Relaxed surfaces of NaP2GaSn (P63mc)

Miller indices refer to the conventional cell with roughly a = 3.9 Å, c = 16.8 Å. A slab's termination, or an adsorbate's site, needn't be the most stable one. Unless it was free, the lattice is the bulk crystal's, which may come from another functional.

A (0001) slab (4 Ga, 4 Na, 8 P and 4 Sn atoms), relaxed in r2SCAN+rVV10 with the first 10 atoms held:
20
Lattice="3.8443 0 0 0 6.6586 0 0 0 32.5258" pbc="T T F"
Sn 0 2.22 12.911
Sn 1.922 5.549 12.911
P 1.922 1.11 14.18
P 0 4.439 14.18
Na 0 0 16.263
Na 1.922 3.329 16.263
P 0 2.22 18.257
P 1.922 5.549 18.257
Ga 1.922 1.11 19.075
Ga 0 4.439 19.075
Na 0 0.018 7.747
P 1.922 1.095 9.447
P 0 4.444 9.394
Ga 0 2.251 10.182
Ga 1.922 5.509 10.236
Sn 1.922 1.077 21.788
Sn 0 4.467 21.759
P 0 2.225 23.021
P 1.922 5.544 23.067
Na 1.922 3.306 24.704

A (0001) slab (2 Ga, 2 Na, 4 P and 2 Sn atoms), relaxed in r2SCAN+rVV10 with the first 4 atoms held:
10
Lattice="3.8443 0 0 -1.9222 3.3293 0 0 0 30.4433" pbc="T T F"
Sn 0 2.22 12.911
P 1.922 1.11 14.18
Na 0 0 16.263
P 0 2.22 18.257
Na 0 0 7.423
P 1.922 1.11 9.38
Ga 0 2.22 10.228
Ga 1.922 1.11 19.07
Sn 1.922 1.11 21.741
P 0 2.22 22.9

A (10-17) slab (24 Ga, 24 Na, 48 P and 24 Sn atoms), relaxed in r2SCAN+rVV10 with the first 42 atoms held:
120
Lattice="7.6887 0 0 1.9222 29.2681 0 0 0 26.9044" pbc="T T F"
Na 3.844 0.058 11.438
Na 7.689 0.058 11.438
Ga 1.922 18.602 11.999
Ga 5.766 18.602 11.999
P 1.922 10.339 12.13
P 5.766 10.339 12.13
Sn 3.844 22.879 12.126
Sn 7.689 22.879 12.126
Ga 3.844 3.526 12.335
Ga 7.689 3.526 12.335
P 1.922 2.148 12.354
P 5.766 2.148 12.354
Na 1.922 13.366 12.445
Na 5.766 13.366 12.445
Sn 1.922 7.804 12.461
Sn 5.766 7.804 12.461
P 1.922 24.531 12.465
P 5.766 24.531 12.465
P 1.922 16.34 12.69
P 5.766 16.34 12.69
Na 3.844 26.675 13.452
Na 7.689 26.675 13.452
Ga 3.844 15.951 14.013
Ga 7.689 15.951 14.013
P 3.844 7.688 14.144
P 7.689 7.688 14.144
Sn 1.922 20.229 14.14
Sn 5.766 20.229 14.14
Ga 1.922 0.875 14.349
Ga 5.766 0.875 14.349
P 1.922 28.765 14.369
P 5.766 28.765 14.369
Sn 3.844 5.153 14.475
Sn 7.689 5.153 14.475
Na 3.844 10.715 14.459
Na 7.689 10.715 14.459
P 3.844 21.88 14.479
P 7.689 21.88 14.479
P 3.844 13.689 14.704
P 7.689 13.689 14.704
Na 1.922 24.024 15.466
Na 5.766 24.024 15.466
Na 7.697 5.393 7.468
P 2.797 15.678 8.005
P 4.893 15.681 8.012
Sn 3.821 28.232 7.98
Sn 2.027 13.131 8.222
Sn 5.665 13.137 8.225
P 3.714 0.768 8.348
P 1.884 7.427 8.272
P 5.807 7.426 8.273
P 0.114 0.814 8.379
Sn 7.69 28.814 8.398
Na 2.016 18.495 8.459
Na 5.674 18.498 8.459
Ga 2.62 23.578 8.532
Ga 5.072 23.58 8.532
P 1.885 21.442 8.597
P 5.807 21.444 8.595
Ga 3.846 8.512 8.812
Ga 7.69 8.647 8.87
Na 5.71 2.666 9.448
Na 1.963 2.67 9.499
P 7.69 13.218 9.972
Ga 3.847 21.183 9.975
Ga 7.689 21.229 9.997
P 3.846 12.997 10.08
Sn 1.961 25.579 10.134
Sn 5.73 25.585 10.132
P 3.843 4.781 10.312
P 7.687 4.79 10.309
Ga 1.933 6.139 10.342
Ga 5.753 6.139 10.342
P 7.693 27.152 10.336
Sn 3.845 10.561 10.484
Sn 7.688 10.744 10.481
Na 7.69 15.994 10.497
P 3.842 27.226 10.464
P 7.689 18.941 10.638
Na 3.842 15.889 10.683
P 3.844 18.952 10.682
Ga 1.923 13.187 15.997
P 5.767 5.027 16.115
Ga 5.766 13.525 16.122
P 1.927 4.987 16.164
Na 5.77 7.976 16.222
Sn 3.867 17.519 16.183
Sn 7.665 17.524 16.18
P 7.671 26.146 16.316
P 3.752 26.227 16.399
Ga 5.711 27.478 16.392
Sn 5.872 2.468 16.515
Na 1.919 7.957 16.524
P 1.923 19.179 16.482
P 5.764 19.214 16.495
Ga 1.834 27.644 16.465
Sn 1.971 2.396 16.58
P 5.768 11.173 16.601
P 1.923 10.909 16.847
Na 3.868 21.372 17.53
Na 7.634 21.368 17.528
Ga 4.004 10.213 17.717
Ga 7.531 10.216 17.719
Sn 1.92 15.023 17.938
Ga 7.672 24.502 17.94
Ga 3.814 24.519 17.959
P 3.93 2.389 18.202
P 7.732 2.417 18.224
Sn 6.62 29.213 18.216
Na 3.956 5.43 18.381
Na 7.603 5.421 18.397
P 1.901 23.34 18.427
P 5.74 23.378 18.439
P 3.868 16.469 18.525
P 7.662 16.473 18.52
Sn 5.767 14.689 18.588
P 4.654 8.327 18.813
P 6.885 8.327 18.812
Sn 9.419 29.139 18.803
Na 1.921 18.313 19.379
